Relaxed structures from a DFT study of the aqueous cleavage of the Si-O bond of Si(OH)3-OSi(OH)3 (a cluster model of SiO2) by F⁻; 3 further explicit waters

They can include metastable forms and fragments. Learned potentials proposed many of the starting structures.

The reactants' complex (1 F, 12 H, 10 O and 2 Si atoms, charge -1, singlet), relaxed in B3LYP-D4 in a continuum of water:
25
pbc="F F F"
O 1.001 2.189 -1.217
Si 0.648 1.803 0.323
O -0.942 1.917 0.67
O 1.477 2.916 1.196
O 1.147 0.3 0.707
Si 1.712 -1.173 0.286
O 1.286 -1.548 -1.234
O 1.206 -2.236 1.416
O 3.352 -1.211 0.255
F -1.107 -1.111 -1.949
O -1.323 -1.902 2.25
O -2.264 -0.376 0.196
O -0.584 1.149 -3.087
H 0.408 1.829 -1.936
H -1.495 1.104 0.517
H 1.472 2.838 2.161
H 0.332 -1.396 -1.523
H 0.279 -2.126 1.763
H 3.822 -1.146 1.099
H -1.369 -1.356 3.049
H -1.723 -1.346 1.534
H -1.861 -0.695 -0.671
H -3.221 -0.337 0.056
H -1.411 1.645 -3.175
H -0.841 0.27 -2.686

The products' complex (1 F, 12 H, 10 O and 2 Si atoms, charge -1, singlet), relaxed in B3LYP-D4 in a continuum of water:
25
pbc="F F F"
O 0.378 0.301 2.834
Si -0.839 -0.333 1.947
O -1.395 0.84 0.937
O -1.953 -0.754 3.076
O -0.4 -1.652 1.099
Si 1.017 -0.629 -2.044
O -0.461 -1.239 -2.508
O 1.476 -1.087 -0.606
O 0.915 0.976 -2.32
F 2.045 -1.161 -3.192
O 0.657 2.461 -0.081
O -2.581 0.113 -1.345
O 2.44 0.654 1.101
H 1.216 0.465 2.331
H -1.869 0.559 0.105
H -2.835 -1.021 2.778
H -0.6 -2.192 -2.394
H 0.326 -1.493 0.405
H 0.81 1.568 -1.527
H 1.415 2.052 0.388
H -0.123 2.006 0.309
H -1.889 -0.415 -1.809
H -3.313 -0.505 -1.197
H 3.379 0.526 1.299
H 2.185 -0.041 0.416

An intermediate (1 F, 12 H, 10 O and 2 Si atoms, charge -1, singlet), relaxed in B3LYP-D4 in a continuum of water:
25
pbc="F F F"
O -1.892 1.37 1.518
Si -1.297 -0.081 1.05
O -2.268 -0.639 -0.15
O -1.351 -1.046 2.381
O 0.229 0.011 0.507
Si 1.787 -0.779 0.683
O 2.589 0.694 0.788
O 1.264 -1.572 2.081
O 1.575 -1.513 -0.826
F 3.331 -1.563 0.828
O 0.158 1.715 -1.683
O -0.817 -2.021 -1.971
O -1.913 3.14 -0.564
H -1.988 2.047 0.8
H -1.81 -1.173 -0.85
H -0.458 -1.43 2.543
H 1.98 1.445 0.772
H 1.922 -2.165 2.471
H 2.313 -2.082 -1.085
H 0.995 2.202 -1.719
H 0.265 1.08 -0.935
H 0.085 -1.833 -1.601
H -0.833 -1.578 -2.833
H -1.176 2.71 -1.066
H -2.69 3.061 -1.138
